Relaxed surfaces of Nb2Se4LiAlCl3 (R3)

Miller indices refer to the conventional cell with roughly a = 6.9 Å, c = 38.0 Å. A slab's termination, or an adsorbate's site, needn't be the most stable one. Unless it was free, the lattice is the bulk crystal's, which may come from another functional.

A (0001) slab (2 Al, 6 Cl, 2 Li, 4 Nb and 8 Se atoms), relaxed in r2SCAN+rVV10:
22
Lattice="6.9506 0 0 -3.4753 6.0194 0 0 0 24.3572" pbc="T T F"
Cl 0.546 1.927 7.38
Cl -2.079 4.583 7.38
Cl 1.533 5.528 7.38
Al 0 0 8.134
Li 0 4.013 8.507
Se 3.466 0.017 10.502
Se 1.757 3.01 10.502
Se 5.203 2.993 10.502
Se 0 0 10.593
Nb 3.475 2.006 12.182
Nb -0.001 2.128 12.183
Nb -1.632 4.956 12.183
Nb 1.633 4.954 12.183
Se 0 0 13.771
Se 3.487 0.017 13.862
Se 1.746 2.991 13.862
Se 5.192 3.011 13.862
Li 0 4.013 15.863
Al 0 0 16.229
Cl -0.548 1.926 16.985
Cl 2.081 4.582 16.985
Cl -1.533 5.531 16.985
